Relaxed crystal structures

KNaSO4 (P-3m1), relaxed in r2SCAN:
{"group": "P-3m1", "cell": {"a": 5.583, "c": 7.15}, "sites": [["K", "2d", "1/3", "2/3", 0.1629], ["Na", "1a", 0, 0, 0], ["Na", "1b", 0, 0, 0.5], ["S", "2d", "1/3", "2/3", 0.7175], ["O", "2d", "1/3", "2/3", 0.5139], ["O", "6i", 0.1888, 0.8112, 0.7912]]}

KNa5O3 (P4/nmm), relaxed in r2SCAN:
{"group": "P4/nmm", "origin": 2, "cell": {"a": 3.901, "c": 17.27}, "sites": [["Na", "2a", 0.75, 0.25, 0], ["Na", "4f", 0.75, 0.25, 0.159], ["Na", "4f", 0.75, 0.25, 0.3167], ["K", "2c", 0.25, 0.25, 0.5491], ["O", "2c", 0.25, 0.25, 0.0795], ["O", "2c", 0.25, 0.25, 0.7613], ["O", "2c", 0.25, 0.25, 0.3943]]}

KNa3Ba2O4 (Cmme), relaxed in r2SCAN:
{"group": "Cmme", "cell": {"a": 7.576, "b": 7.788, "c": 12.307}, "sites": [["K", "4c", 0, 0, 0], ["Ba", "8n", 0.2551, 0.25, 0.1987], ["Na", "4g", 0, 0.25, 0.419], ["Na", "8l", 0.25, 0, 0.3949], ["O", "4e", 0.25, 0.25, 0], ["O", "8m", 0, 0.0278, 0.2574], ["O", "4f", 0.25, 0.25, 0.5]]}

KNa3HgO3 (P4/nmm), relaxed in r2SCAN:
{"group": "P4/nmm", "origin": 2, "cell": {"a": 3.97, "c": 18.401}, "sites": [["Na", "2a", 0.75, 0.25, 0], ["Na", "4f", 0.75, 0.25, 0.1483], ["K", "2c", 0.25, 0.25, 0.4386], ["Hg", "2c", 0.25, 0.25, 0.6873], ["O", "2c", 0.25, 0.25, 0.074], ["O", "2c", 0.25, 0.25, 0.7944], ["O", "2c", 0.25, 0.25, 0.5808]]}

K2Na4Hg2O5 (I4/mmm), relaxed in r2SCAN:
{"group": "I4/mmm", "cell": {"a": 3.999, "c": 31.229}, "sites": [["Na", "8g", 0, 0.5, 0.0436], ["K", "4e", 0, 0, 0.2138], ["Hg", "4e", 0, 0, 0.3601], ["O", "2a", 0, 0, 0], ["O", "4e", 0, 0, 0.4231], ["O", "4e", 0, 0, 0.2973]]}

KNaHgO2 (P4/nmm), relaxed in r2SCAN:
{"group": "P4/nmm", "origin": 2, "cell": {"a": 4.062, "c": 12.793}, "sites": [["Na", "2a", 0.75, 0.25, 0], ["K", "2c", 0.25, 0.25, 0.5884], ["Hg", "2c", 0.25, 0.25, 0.2329], ["O", "2c", 0.25, 0.25, 0.0789], ["O", "2c", 0.25, 0.25, 0.386]]}
